Relaxed structures from a DFT study of randomly placed interstitial N atoms in Ta (Im-3m); 3.0 per 100 lattice sites

They can include metastable forms, forms that only their symmetry keeps from distorting, and reference structures, such as a clean host or a free molecule. Many lattices were held, and may come from another functional. Learned potentials proposed many of the starting structures, and made any amorphous part.

A periodic cell (6 N and 200 Ta atoms), relaxed in PBEsol with the lattice free:
206
Lattice="-3.2724 -6.5586 -13.2387 3.2652 -13.1003 6.6125 -14.7262 -1.6425 4.9658" pbc="T T T"
Ta -4.911 -8.193 -11.603
Ta -6.539 -9.842 -9.951
Ta -3.278 -9.842 -9.949
Ta -6.547 -6.577 -9.934
Ta -3.276 -6.579 -9.928
Ta -8.18 -11.482 -8.307
Ta -4.917 -11.494 -8.286
Ta -8.19 -8.225 -8.275
Ta -4.923 -8.244 -8.306
Ta -1.679 -14.792 -8.22
Ta -1.686 -11.445 -8.196
Ta -14.738 -8.2 -8.236
Ta -11.46 -8.231 -8.24
Ta -4.913 -4.97 -8.246
Ta -3.244 -6.653 -6.668
Ta -6.592 -6.645 -6.657
Ta -0.017 -19.636 -6.615
Ta -3.286 -16.397 -6.599
Ta -6.61 -16.314 -6.603
N -8.181 -14.749 -6.613
Ta -13.139 -13.167 -6.646
Ta -9.76 -13.183 -6.627
Ta -6.624 -13.185 -6.617
Ta -3.294 -13.128 -6.595
Ta -16.366 -9.86 -6.633
Ta -13.098 -9.88 -6.616
Ta -9.836 -9.882 -6.616
Ta -6.568 -9.901 -6.636
Ta -3.291 -9.868 -6.636
Ta -13.089 -6.59 -6.591
Ta -9.826 -6.587 -6.6
Ta -4.905 -18.024 -4.952
Ta -11.429 -14.711 -4.967
Ta -14.732 -11.484 -4.953
Ta -11.467 -11.489 -4.973
Ta -4.925 -11.497 -4.975
Ta -1.652 -11.506 -4.973
Ta -4.933 -8.278 -4.987
Ta -14.73 -8.23 -4.963
Ta -11.468 -8.226 -4.966
Ta -8.214 -8.24 -4.974
Ta -1.654 -8.219 -4.997
Ta -4.912 -5.302 -4.969
Ta -8.186 -4.955 -4.961
Ta -1.654 -4.931 -4.974
Ta -8.144 -17.987 -4.866
Ta -1.65 -18.029 -4.943
Ta -4.911 -14.761 -4.938
Ta -1.658 -14.777 -4.906
Ta -8.205 -11.497 -4.945
Ta -8.185 -14.754 -4.59
Ta -14.774 -14.704 -4.644
Ta -13.077 -16.434 -3.608
Ta -0.072 -9.869 -3.379
Ta -6.469 -3.271 -3.386
Ta -3.347 -3.254 -3.382
Ta -6.539 -19.675 -3.281
Ta -3.276 -16.401 -3.278
Ta -13.058 -13.09 -3.258
Ta -3.285 -13.13 -3.31
Ta -16.363 -9.868 -3.33
Ta -13.093 -9.861 -3.307
Ta -6.566 -9.854 -3.335
Ta -3.292 -9.869 -3.342
Ta -9.851 -9.848 -3.323
Ta -16.364 -6.59 -3.276
Ta -13.08 -6.57 -3.286
Ta -9.831 -6.559 -3.302
Ta -6.6 -6.617 -3.287
Ta -3.26 -6.604 -3.295
Ta -9.83 -19.674 -3.241
Ta -9.862 -16.431 -3.222
Ta -6.511 -16.437 -3.219
Ta -0.046 -16.441 -3.185
Ta -9.876 -13.089 -3.246
Ta -6.52 -13.095 -3.243
Ta -0.043 -13.083 -3.231
Ta -8.202 -11.464 -1.678
Ta -4.917 -11.469 -1.691
Ta -1.658 -11.452 -1.672
Ta -14.737 -8.199 -1.673
Ta -11.471 -8.191 -1.652
Ta -8.199 -8.193 -1.689
Ta -4.911 -8.198 -1.674
Ta -1.695 -8.177 -1.683
Ta -11.44 -4.876 -1.658
Ta -8.182 -4.88 -1.665
Ta -4.926 -4.903 -1.68
Ta -1.666 -4.873 -1.676
Ta -1.631 -1.608 -1.662
Ta -8.197 -18.06 -1.592
Ta -4.903 -18.056 -1.64
Ta -14.668 -17.987 -1.608
Ta -11.543 -17.977 -1.585
N -13.104 -16.416 -1.584
Ta -14.655 -14.859 -1.599
Ta -11.535 -14.84 -1.588
Ta -8.223 -14.774 -1.598
Ta -4.893 -14.777 -1.648
Ta -1.638 -14.733 -1.621
Ta -14.735 -11.501 -1.644
Ta -11.472 -11.504 -1.629
Ta -14.725 -4.921 -1.624
Ta -6.539 -13.129 -0.053
Ta -3.296 -13.063 -0.064
Ta -13.137 -9.843 -0.052
Ta -9.805 -9.824 -0.06
Ta -6.534 -9.805 -0.071
Ta -6.545 -6.516 -0.057
Ta -3.281 -3.237 -0.051
Ta -6.525 -16.427 0.002
Ta -13.103 -13.133 0.039
Ta -9.846 -13.126 0.003
Ta 0.043 -13.008 -0.016
Ta -3.275 -9.802 -0.039
Ta -0.035 -9.805 0.015
Ta -13.097 -6.529 -0.028
Ta -9.829 -6.528 -0.048
Ta -3.275 -6.512 -0.022
Ta -0.047 -6.492 -0.005
Ta -9.815 -3.261 0.019
Ta -6.54 -3.25 -0.034
Ta -0.01 -3.256 -0.021
Ta -13.114 -19.68 0.056
Ta -9.837 -16.412 0.075
Ta -3.194 -16.394 0.077
Ta -0.074 -16.388 0.099
Ta -13.096 -16.413 0.436
Ta -8.166 -11.473 1.516
Ta -8.133 -8.123 1.55
Ta -8.206 -14.804 1.6
Ta -4.859 -14.775 1.601
Ta -4.859 -11.422 1.552
Ta -1.621 -11.391 1.648
Ta -11.464 -8.248 1.6
Ta -4.895 -8.154 1.588
Ta -1.613 -8.167 1.641
Ta -14.802 -8.139 1.574
Ta -14.758 -4.889 1.64
Ta -11.451 -4.909 1.628
Ta -8.176 -4.886 1.62
Ta -4.91 -4.87 1.606
Ta -1.62 -4.881 1.626
Ta -4.905 -1.633 1.639
Ta -8.176 -18.041 1.677
N -1.643 -16.381 1.658
Ta 1.646 -14.692 1.651
Ta -1.629 -14.358 1.658
Ta -11.463 -11.407 1.681
Ta -8.137 -1.674 1.726
Ta -11.423 -18.083 1.759
Ta -11.422 -14.699 1.751
Ta -6.518 -13.116 2.934
N -11.455 -9.863 3.17
Ta -6.518 -9.863 3.198
Ta -13.477 -9.826 3.228
Ta -9.435 -9.828 3.231
Ta -13.138 -6.505 3.235
Ta -9.786 -6.516 3.237
Ta -6.554 -6.488 3.229
Ta -3.223 -6.503 3.227
Ta -9.811 -16.375 3.346
Ta -6.511 -16.382 3.291
Ta -13.1 -13.074 3.325
Ta -9.779 -13.093 3.286
Ta -3.301 -13.032 3.328
Ta -3.232 -9.828 3.257
Ta 0.008 -9.79 3.318
Ta 0.003 -6.54 3.323
Ta -13.096 -3.273 3.319
Ta -9.83 -3.289 3.332
Ta -6.535 -3.276 3.316
Ta -13.08 -16.376 3.405
Ta 0.042 -13.01 3.355
Ta -11.461 -8.256 4.57
Ta -4.896 -8.185 4.602
Ta -11.433 -11.375 4.842
Ta -8.126 -8.153 4.928
Ta -11.453 -4.937 4.93
Ta -11.407 -14.693 4.987
Ta -8.103 -14.672 4.963
Ta -4.968 -14.663 4.958
Ta -1.671 -14.693 4.951
N -6.52 -13.104 4.96
Ta -8.061 -11.551 4.978
Ta -4.962 -11.52 4.961
Ta -1.649 -11.425 4.988
Ta 1.634 -11.442 4.977
Ta -1.634 -8.182 4.964
Ta -8.188 -4.914 4.953
Ta -9.812 -16.37 6.619
Ta -9.81 -13.069 6.609
Ta -3.27 -13.069 6.644
Ta -0.011 -13.087 6.613
Ta -13.067 -13.036 6.603
Ta -6.47 -9.757 6.634
Ta -13.034 -9.728 6.591
Ta -9.86 -9.735 6.578
N -11.448 -8.156 6.575
Ta -13.033 -6.598 6.592
Ta -6.526 -13.095 6.985
Ta -11.498 -11.48 8.207
Ta -8.225 -14.762 8.334
Ta -11.455 -14.717 8.263
Ta -8.18 -11.462 8.27
Ta -9.838 -13.101 9.932

A periodic cell (6 N and 200 Ta atoms), relaxed in PBEsol with the lattice free:
206
Lattice="-0.004 -6.5479 -13.1449 -13.1684 -6.5428 3.2795 -6.6008 13.1085 -6.5806" pbc="T T T"
Ta -8.272 4.909 -18.094
Ta -6.603 3.176 -16.522
Ta -13.184 3.279 -16.456
Ta -13.171 -0.013 -16.42
Ta -9.95 3.311 -16.408
Ta -6.624 6.538 -16.442
Ta -18.112 -1.64 -14.796
Ta -14.792 -1.621 -14.788
Ta -4.985 -1.624 -14.803
Ta -18.126 1.606 -14.812
Ta -14.815 1.609 -14.806
Ta -11.537 1.64 -14.791
Ta -4.948 1.641 -14.805
Ta -8.26 1.662 -14.785
Ta -11.54 4.923 -14.81
Ta -8.246 4.914 -14.801
Ta -4.961 4.906 -14.809
Ta -11.519 -1.613 -14.732
Ta -8.245 -1.606 -14.443
Ta -3.386 -3.332 -13.198
Ta -16.487 -0.019 -13.173
Ta -3.372 0.031 -13.175
Ta -13.173 3.255 -13.167
Ta -9.886 3.299 -13.16
Ta -6.591 3.301 -13.178
Ta -6.579 6.548 -13.173
Ta -9.909 6.569 -13.169
Ta -6.616 9.794 -13.173
Ta -16.42 -6.58 -13.108
Ta -9.85 -6.581 -13.08
Ta -6.578 -3.3 -13.092
Ta -16.406 -3.241 -13.1
Ta -13.17 0.002 -13.144
Ta -9.911 0.062 -13.08
Ta -6.575 0.072 -13.117
Ta -16.425 3.196 -13.132
Ta -13.181 -6.587 -13.036
Ta -9.873 -3.254 -12.996
Ta -13.184 -3.224 -13.044
Ta -11.601 4.904 -11.581
Ta -14.849 -8.217 -11.504
Ta -11.515 -8.228 -11.494
Ta -8.229 -8.2 -11.522
Ta -4.955 -8.179 -11.521
Ta -4.962 -4.934 -11.495
Ta -1.68 -4.949 -11.52
Ta -2.048 -1.68 -11.505
Ta -14.822 -1.634 -11.48
Ta -5.008 -1.628 -11.481
Ta -18.142 1.615 -11.532
Ta -14.834 1.606 -11.528
Ta -11.535 1.659 -11.513
Ta -8.223 1.697 -11.517
Ta -4.961 1.666 -11.498
Ta -14.831 4.886 -11.521
Ta -4.876 4.884 -11.547
Ta -8.233 5.02 -11.461
Ta -8.234 8.146 -11.456
Ta -14.81 -4.921 -11.449
Ta -11.529 -4.92 -11.397
Ta -8.225 -4.92 -11.447
Ta -11.532 -1.631 -11.438
Ta -8.222 -1.617 -11.427
Ta -9.83 -9.898 -9.913
Ta -6.565 -6.553 -9.876
Ta -3.287 -6.557 -9.865
Ta -9.814 -6.544 -9.87
Ta -16.461 -3.282 -9.862
Ta -16.471 -0.004 -9.885
Ta -13.18 -0.001 -9.888
Ta -9.868 0.023 -9.867
Ta -16.491 3.25 -9.88
Ta -13.216 3.288 -9.908
Ta -9.898 3.321 -9.933
Ta -6.553 3.308 -9.885
Ta -13.264 6.582 -9.891
Ta -10.268 6.597 -9.914
N -8.237 6.596 -9.9
Ta -6.209 6.579 -9.86
Ta -13.186 -9.79 -9.8
Ta -13.186 -6.654 -9.767
Ta -13.178 -3.305 -9.791
Ta -9.88 -3.278 -9.773
Ta -6.594 -3.28 -9.814
Ta -3.364 -3.327 -9.805
Ta -6.597 0.04 -9.826
Ta -3.36 0.021 -9.812
Ta -6.577 9.842 -9.826
Ta -8.222 5.023 -8.362
Ta -18.071 1.681 -8.264
Ta -14.83 1.657 -8.268
Ta -11.533 1.676 -8.314
Ta -8.208 1.695 -8.269
Ta -11.631 4.928 -8.265
Ta -8.264 8.152 -8.321
N -13.193 -8.246 -8.232
Ta -11.167 -8.247 -8.228
Ta -8.176 -8.212 -8.234
Ta -11.506 -4.96 -8.197
Ta -14.843 -4.933 -8.189
Ta -8.211 -4.905 -8.197
Ta -4.945 -4.907 -8.203
Ta -1.654 -4.935 -8.202
Ta -14.798 -1.656 -8.232
Ta -1.691 -1.679 -8.201
Ta -11.534 -1.629 -8.214
Ta -8.235 -1.628 -8.202
Ta -4.961 -1.627 -8.18
Ta -4.923 1.66 -8.217
Ta -18.149 4.893 -8.214
Ta -14.878 4.927 -8.224
Ta -4.833 4.896 -8.197
Ta -11.657 8.272 -8.237
Ta -13.204 -9.804 -6.662
Ta -13.222 -6.698 -6.672
Ta -13.228 0.047 -6.678
Ta -9.812 0.056 -6.678
Ta -9.875 3.335 -6.745
Ta -13.228 3.352 -6.658
Ta -10.021 6.591 -6.702
Ta -9.786 -6.585 -6.576
Ta -6.589 -6.534 -6.586
Ta -16.41 -3.274 -6.572
Ta -3.296 -3.266 -6.566
Ta -6.626 -3.235 -6.56
Ta -16.394 0.014 -6.58
Ta -6.583 0.029 -6.567
Ta -3.299 0.005 -6.554
Ta -16.463 3.304 -6.577
Ta -6.533 3.294 -6.648
Ta -3.237 3.276 -6.566
Ta -16.509 6.566 -6.575
Ta -13.243 6.58 -6.595
Ta -6.531 6.685 -6.565
Ta -9.966 9.883 -6.642
Ta -6.612 13.082 -6.59
Ta -13.1 -3.31 -6.501
Ta -9.957 -3.271 -6.495
Ta -6.601 9.769 -6.51
Ta -11.503 1.728 -5.296
Ta -8.254 4.962 -5.343
Ta -5.019 -4.839 -4.986
Ta -11.522 -1.267 -4.959
Ta -14.768 1.69 -4.952
Ta -8.22 1.706 -4.995
Ta -11.549 4.943 -4.987
Ta -4.905 4.923 -4.964
Ta -8.624 8.195 -4.975
Ta -11.52 -8.271 -4.94
Ta -11.537 -5.297 -4.924
Ta -14.806 -4.942 -4.927
Ta -8.266 -4.903 -4.928
N -11.532 -3.281 -4.931
Ta -1.652 -1.67 -4.925
Ta -14.758 -1.612 -4.93
Ta -8.261 -1.57 -4.927
Ta -4.962 -1.605 -4.916
Ta -18.003 1.703 -4.891
Ta -4.948 1.67 -4.932
Ta -18.124 4.924 -4.92
Ta -14.826 4.947 -4.933
Ta -14.833 8.185 -4.949
Ta -11.602 8.202 -4.943
N -6.598 8.18 -4.947
Ta -4.568 8.185 -4.927
Ta -13.099 -3.257 -3.359
Ta -9.973 -3.235 -3.359
Ta -6.699 6.56 -3.408
Ta -13.221 -6.629 -3.262
Ta -9.861 -6.621 -3.25
Ta -3.324 -3.251 -3.303
Ta -6.665 -3.228 -3.304
Ta -16.322 -0.013 -3.309
Ta -3.298 0.012 -3.299
Ta -6.627 0.059 -3.298
Ta -9.916 0.187 -3.256
N -11.476 1.746 -3.274
Ta -16.365 3.332 -3.304
Ta -13.058 3.27 -3.291
Ta -9.869 3.326 -3.292
Ta -3.32 3.277 -3.305
Ta -6.688 3.4 -3.317
N -8.264 4.934 -3.319
Ta -16.488 6.546 -3.298
Ta -9.862 6.452 -3.271
Ta -13.079 0.159 -3.247
Ta -11.546 -4.929 -1.656
Ta -8.291 -4.885 -1.658
Ta -8.254 -1.6 -1.667
Ta -4.978 -1.602 -1.676
Ta -4.972 1.646 -1.673
Ta -1.665 1.624 -1.661
Ta -14.815 -4.903 -1.649
Ta -14.777 -1.633 -1.623
Ta -11.529 -1.601 -1.625
Ta -1.654 -1.647 -1.643
Ta -14.741 1.654 -1.593
Ta -8.237 1.68 -1.601
Ta -11.508 1.675 -1.255
Ta -13.189 -6.556 0.005
Ta -13.172 -3.293 -0.012
Ta -9.899 -3.274 -0.04
Ta -6.635 -3.246 -0.029
Ta -6.599 0.004 -0.008
Ta -3.303 -0.01 -0.018
Ta -11.546 -4.93 1.628

A periodic cell (6 N and 200 Ta atoms), relaxed in PBEsol with the lattice free:
206
Lattice="0.0019 -6.5923 13.0497 0.0011 -13.1955 -6.53 16.4779 -0.0019 0.0013" pbc="T T T"
Ta 3.298 -13.188 -6.518
Ta 16.453 -13.192 -6.526
Ta 1.663 -11.573 -4.891
Ta 4.961 -11.569 -4.89
Ta 14.821 -11.565 -4.907
Ta 8.292 -11.561 -4.819
Ta 11.45 -11.497 -4.823
Ta 13.141 -13.272 -3.353
Ta 9.892 -13.583 -3.283
Ta 0.031 -13.275 -3.31
Ta 3.295 -13.22 -3.267
Ta 6.592 -13.227 -3.27
N 9.887 -11.571 -3.273
Ta 6.565 -9.909 -3.252
Ta 13.274 -9.762 -3.263
Ta 3.331 -6.594 -3.259
Ta 16.468 -9.954 -3.164
Ta 3.291 -9.941 -3.244
Ta 9.807 -9.561 -3.207
Ta 14.799 -11.931 -1.667
Ta 8.31 -11.576 -1.699
Ta 11.478 -11.571 -1.721
N 14.837 -9.915 -1.659
N 13.193 -4.964 -1.674
Ta 1.656 -14.904 -1.633
Ta 4.944 -14.861 -1.633
Ta 8.203 -14.914 -1.597
Ta 11.571 -14.935 -1.618
Ta 14.825 -14.91 -1.647
Ta 1.645 -11.596 -1.629
Ta 4.946 -11.566 -1.635
Ta 1.7 -8.261 -1.585
Ta 4.92 -8.287 -1.616
Ta 8.137 -8.217 -1.588
Ta 11.53 -8.169 -1.611
Ta 14.903 -7.903 -1.65
Ta 11.173 -4.965 -1.648
Ta 1.745 -4.905 -1.589
Ta 4.924 -4.932 -1.633
Ta 8.134 -4.934 -1.637
Ta 15.212 -4.911 -1.648
Ta 13.248 -9.899 -0.122
Ta 16.407 -9.92 -0.068
Ta 13.141 -6.501 -0.075
Ta 13.219 -3.416 -0.061
Ta 6.597 -16.502 0.022
Ta 0.031 -13.27 0.022
Ta 13.14 -13.263 0.009
Ta 3.284 -13.209 -0.018
Ta 6.588 -13.204 -0.019
Ta 9.901 -13.224 -0.014
Ta 3.271 -9.921 0.003
Ta 6.591 -9.936 -0.01
Ta 9.917 -9.902 -0.017
Ta 3.346 -6.616 0.028
Ta 6.573 -6.615 0.006
Ta 9.804 -6.645 0.036
Ta 3.322 -3.275 0.013
Ta 6.559 -3.289 -0.005
Ta 0.07 -3.235 0.041
Ta 0.09 -6.586 0.068
Ta 9.776 -3.324 0.057
Ta 1.649 -14.868 1.626
Ta 14.837 -14.851 1.639
Ta 4.937 -14.839 1.616
Ta 8.237 -14.831 1.616
Ta 11.543 -14.835 1.633
Ta 4.937 -11.556 1.603
Ta 8.248 -11.564 1.588
Ta 14.82 -11.576 1.612
Ta 1.638 -11.533 1.613
Ta 11.557 -11.55 1.587
Ta 5.013 -8.306 1.6
Ta 8.262 -8.288 1.631
Ta 11.525 -8.275 1.605
Ta 14.77 -8.28 1.572
Ta 11.494 -4.992 1.625
Ta 5.003 -4.92 1.622
Ta 14.807 -4.919 1.598
Ta 1.66 -1.671 1.638
Ta 8.187 -1.692 1.599
Ta 11.564 -1.738 1.579
Ta 14.829 -1.668 1.613
Ta 4.943 -1.649 1.634
Ta 1.651 -8.186 1.711
Ta 1.683 -5.025 1.729
Ta 8.225 -4.978 1.653
Ta 9.851 -16.424 3.243
Ta 3.285 -13.187 3.229
Ta 6.582 -13.193 3.233
Ta 9.892 -13.169 3.233
Ta 3.311 -9.893 3.246
Ta 6.623 -9.921 3.242
Ta 9.913 -9.924 3.239
Ta 13.165 -9.922 3.225
Ta 16.447 -9.894 3.226
Ta 13.125 -6.632 3.239
Ta 13.17 -3.344 3.233
Ta 3.293 -16.484 3.251
Ta 6.59 -16.478 3.264
Ta 16.478 -16.494 3.265
Ta 13.232 -16.415 3.268
Ta 0.01 -13.183 3.251
Ta 13.198 -13.172 3.271
N 1.654 -6.607 3.272
Ta 3.677 -6.615 3.284
Ta 6.658 -6.617 3.287
Ta 9.9 -6.623 3.276
Ta 16.107 -6.612 3.271
Ta 9.885 -3.359 3.276
Ta 3.324 -3.32 3.285
Ta 6.6 -3.316 3.28
Ta 16.466 -3.333 3.268
Ta 1.641 -8.18 4.825
Ta 1.65 -5.039 4.839
Ta 1.649 -18.145 4.896
Ta 4.949 -18.131 4.901
Ta 8.237 -18.106 4.922
Ta 14.821 -18.108 4.916
Ta 11.547 -17.746 4.93
Ta 1.679 -14.844 4.865
Ta 4.925 -14.833 4.864
Ta 8.194 -14.808 4.867
Ta 11.527 -14.773 4.907
Ta 14.886 -14.816 4.911
Ta 1.657 -11.499 4.852
Ta 4.933 -11.536 4.859
Ta 8.229 -11.531 4.852
Ta 11.552 -11.541 4.877
Ta 14.841 -11.528 4.879
Ta 5.019 -8.289 4.938
Ta 8.275 -8.254 4.907
Ta 11.538 -8.268 4.906
Ta 14.748 -8.296 4.934
Ta 8.266 -4.977 4.935
Ta 11.527 -4.995 4.923
Ta 5.015 -4.92 4.948
Ta 14.758 -4.929 4.938
Ta 6.611 -19.771 6.525
Ta 0.073 -16.537 6.505
Ta 3.316 -16.509 6.522
Ta 6.56 -16.49 6.525
Ta 9.782 -16.439 6.539
Ta 3.317 -13.175 6.491
Ta 6.535 -13.166 6.481
Ta 0.101 -13.136 6.463
Ta 9.798 -13.106 6.458
Ta 0.006 -9.87 6.506
Ta 3.299 -9.871 6.502
Ta 6.591 -9.878 6.512
Ta 9.892 -9.875 6.507
Ta 13.189 -9.911 6.549
Ta 3.316 -6.592 6.534
Ta 16.443 -6.598 6.534
Ta 0 -3.328 6.54
Ta 3.298 -3.309 6.528
Ta 9.891 -3.327 6.544
Ta 13.222 -13.215 6.601
Ta 6.624 -6.587 6.562
Ta 9.902 -6.61 6.582
Ta 13.163 -6.6 6.586
Ta 13.175 -3.328 6.551
Ta 13.23 -16.347 6.662
Ta 1.737 -14.858 8.144
Ta 8.121 -14.777 8.117
Ta 11.222 -14.731 8.116
Ta 1.719 -11.493 8.107
Ta 4.923 -11.511 8.132
Ta 8.158 -11.498 8.116
Ta 11.494 -11.519 8.128
Ta 14.913 -11.515 8.14
Ta 1.655 -8.209 8.127
Ta 4.921 -14.854 8.155
N 13.235 -14.769 8.218
Ta 15.244 -14.804 8.174
Ta 11.537 -8.258 8.176
Ta 4.94 -8.208 8.159
Ta 8.233 -8.208 8.17
Ta 14.829 -8.232 8.16
Ta 1.642 -4.943 8.15
Ta 4.943 -4.938 8.179
Ta 8.25 -4.941 8.185
Ta 11.538 -4.926 8.192
Ta 14.825 -4.949 8.189
Ta 13.181 -13.125 9.747
Ta 9.772 -9.89 9.715
Ta 0.099 -9.81 9.737
Ta 6.501 -13.172 9.778
Ta 0.222 -13.127 9.768
Ta 9.725 -13.144 9.757
Ta 13.227 -9.998 9.809
Ta 3.315 -9.842 9.774
Ta 6.545 -9.846 9.771
Ta 3.291 -6.564 9.794
Ta 6.614 -6.558 9.811
Ta 16.45 -6.579 9.793
Ta 9.96 -6.568 9.874
Ta 13.11 -6.592 9.878
Ta 11.507 -8.578 11.414
Ta 1.667 -8.192 11.425
Ta 4.942 -8.195 11.419
Ta 8.213 -8.226 11.419
Ta 14.845 -8.243 11.415
N 11.53 -6.565 11.437
Ta 9.958 -6.59 12.995
Ta 13.11 -6.579 12.996
